Relaxed structures from a DFT study of these cases:
- perovskite SrTiO3 with 1 La for Sr and 1 Sc for Ti in 8 formula units; one quasi-random cell, stress-free
- perovskite LaScO3; stress-free

They can include metastable forms, forms that only their symmetry keeps from distorting, and reference structures, such as a clean host or a free molecule. Many lattices were held, and may come from another functional. Learned potentials proposed many of the starting structures, and made any amorphous part.

A crystal, started in the perovskite structure (1 La, 24 O, 1 Sc, 7 Sr and 7 Ti atoms), loosely relaxed in PBEsol with the lattice free:
40
Lattice="7.827 0.0034 -0.0167 0.0034 7.8134 0.012 -0.0166 0.0121 7.8289" pbc="T T T"
O 2.118 0.112 1.641
O 3.961 5.691 1.695
O 7.769 1.737 1.835
O 6.075 3.945 1.762
O 5.616 0.063 1.95
Ti 5.881 1.923 1.896
Ti 1.991 1.979 1.898
O 3.884 2.212 1.918
Ti 5.841 5.825 1.91
Sc 1.937 5.876 1.866
O 1.682 3.861 2.047
O 7.723 6.211 2.054
Sr 3.913 0.021 3.85
O 1.826 1.75 3.822
O 5.889 2.082 3.808
Sr 3.92 3.923 3.822
Sr 7.798 3.896 3.836
O 5.686 5.817 3.814
O 2.001 6.186 3.893
La 0.034 7.803 3.894
O 5.99 0.053 5.609
O 2.042 3.948 5.554
O 7.763 5.817 5.561
O 3.869 1.865 5.715
Ti 1.971 1.946 5.831
Ti 5.878 1.965 5.809
O 7.773 2.124 5.785
Ti 1.983 5.833 5.795
Ti 5.882 5.854 5.822
O 1.74 0.071 5.936
O 5.706 3.952 5.853
O 3.877 6.04 5.914
O 5.772 1.904 7.712
O 1.949 2.199 7.707
Sr 3.912 3.913 7.74
Sr 7.811 3.889 7.743
O 1.713 5.725 7.651
O 5.992 6.01 7.704
Sr 0.007 7.811 7.804
Sr 3.929 7.819 7.775

A crystal, started in the perovskite structure (1 La, 24 O, 1 Sc, 7 Sr and 7 Ti atoms), loosely relaxed in PBEsol with the lattice free:
40
Lattice="7.8219 0.0086 -0.0115 0.0086 7.8295 0.0118 -0.0115 0.0118 7.8137" pbc="T T T"
Sr 3.847 0.079 -0.002
Sr 7.775 0.05 -0.008
O 5.7 1.921 0.022
O 2.045 2.169 0.019
O 6.08 5.992 0.029
O 2.101 0.115 1.817
O 3.959 5.736 1.773
O 7.78 1.796 1.864
Ti 1.861 2.009 1.926
Ti 5.768 2.056 1.936
O 6.034 3.946 1.917
Ti 5.811 5.955 1.909
Sc 1.911 5.917 1.971
O 5.684 0.055 2.08
O 3.899 2.171 2.135
O 1.752 3.874 2.193
O 7.716 6.149 2.291
Sr 3.829 0.109 3.885
La 7.715 0.083 3.905
O 6.016 2.036 3.938
Sr 3.811 4.035 3.892
Sr 7.731 4.006 3.908
O 1.73 1.757 3.955
O 5.614 5.857 3.962
O 2.141 6.108 4.013
O 7.776 5.934 5.618
O 3.878 1.953 5.74
O 1.962 3.939 5.697
O 5.915 0.057 5.774
Ti 5.761 5.954 5.837
Ti 1.857 2.057 5.852
Ti 5.766 2.05 5.851
Ti 1.864 5.978 5.885
O 7.78 2.041 6.01
O 5.794 3.962 5.959
O 1.843 0.054 6.057
O 3.895 5.979 6.124
Sr 3.826 3.991 7.784
Sr 7.742 3.951 7.795
O 1.675 5.723 7.765

A crystal, started in the perovskite structure (LaScSr7Ti7O24), relaxed in PBEsol with the lattice free:
{"group": "R3", "cell": {"a": 11.073, "c": 13.537}, "sites": [["La", "3a", 0, 0, 0.0086], ["O", "9b", 0.0025, 0.7338, 0.9924], ["O", "9b", 0.0043, 0.7695, 0.4947], ["O", "9b", 0.0575, 0.8911, 0.1556], ["O", "9b", 0.0672, 0.3958, 0.17], ["O", "9b", 0.0707, 0.1669, 0.6651], ["O", "9b", 0.1105, 0.4385, 0.6677], ["O", "9b", 0.1652, 0.0946, 0.8321], ["O", "9b", 0.1764, 0.0627, 0.3328], ["Sc", "3a", 0, 0, 0.2515], ["Sr", "3a", 0, 0, 0.5027], ["Sr", "9b", 0.0025, 0.5006, 0.5048], ["Sr", "9b", 0.1679, 0.8315, 0.3371], ["Ti", "3a", 0, 0, 0.7551], ["Ti", "9b", 0.0006, 0.5022, 0.2555], ["Ti", "9b", 0.1684, 0.3384, 0.088]]}

A crystal, started in the perovskite structure (LaScSr7Ti7O24), relaxed in r2SCAN+rVV10 with the lattice free:
{"group": "R3", "cell": {"a": 11.09, "c": 13.558}, "sites": [["La", "3a", 0, 0, 0.007], ["O", "9b", 0.002, 0.7358, 0.9932], ["O", "9b", 0.0041, 0.7676, 0.4954], ["O", "9b", 0.0605, 0.8931, 0.1568], ["O", "9b", 0.0688, 0.3977, 0.1701], ["O", "9b", 0.0722, 0.167, 0.6656], ["O", "9b", 0.108, 0.4362, 0.668], ["O", "9b", 0.1648, 0.0929, 0.8327], ["O", "9b", 0.1759, 0.065, 0.3338], ["Sc", "3a", 0, 0, 0.2514], ["Sr", "3a", 0, 0, 0.5016], ["Sr", "9b", 0.0021, 0.5006, 0.5036], ["Sr", "9b", 0.1674, 0.8318, 0.336], ["Ti", "3a", 0, 0, 0.7539], ["Ti", "9b", 0.0007, 0.5021, 0.2546], ["Ti", "9b", 0.1681, 0.338, 0.0874]]}

A crystal, started in the perovskite structure (LaScSr7Ti7O24), relaxed in LDA with the lattice free:
{"group": "R3", "cell": {"a": 10.973, "c": 13.384}, "sites": [["La", "3a", 0, 0, 0.007], ["O", "9b", 0.0034, 0.7339, 0.9928], ["O", "9b", 0.005, 0.7705, 0.495], ["O", "9b", 0.0565, 0.8897, 0.1566], ["O", "9b", 0.0671, 0.3955, 0.1715], ["O", "9b", 0.0709, 0.1667, 0.6662], ["O", "9b", 0.1104, 0.4382, 0.6692], ["O", "9b", 0.1652, 0.0942, 0.8334], ["O", "9b", 0.1758, 0.061, 0.3335], ["Sc", "3a", 0, 0, 0.2514], ["Sr", "3a", 0, 0, 0.5007], ["Sr", "9b", 0.003, 0.5007, 0.5037], ["Sr", "9b", 0.1678, 0.8309, 0.3356], ["Ti", "3a", 0, 0, 0.7527], ["Ti", "9b", 0.0004, 0.5018, 0.2536], ["Ti", "9b", 0.1679, 0.3371, 0.0868]]}
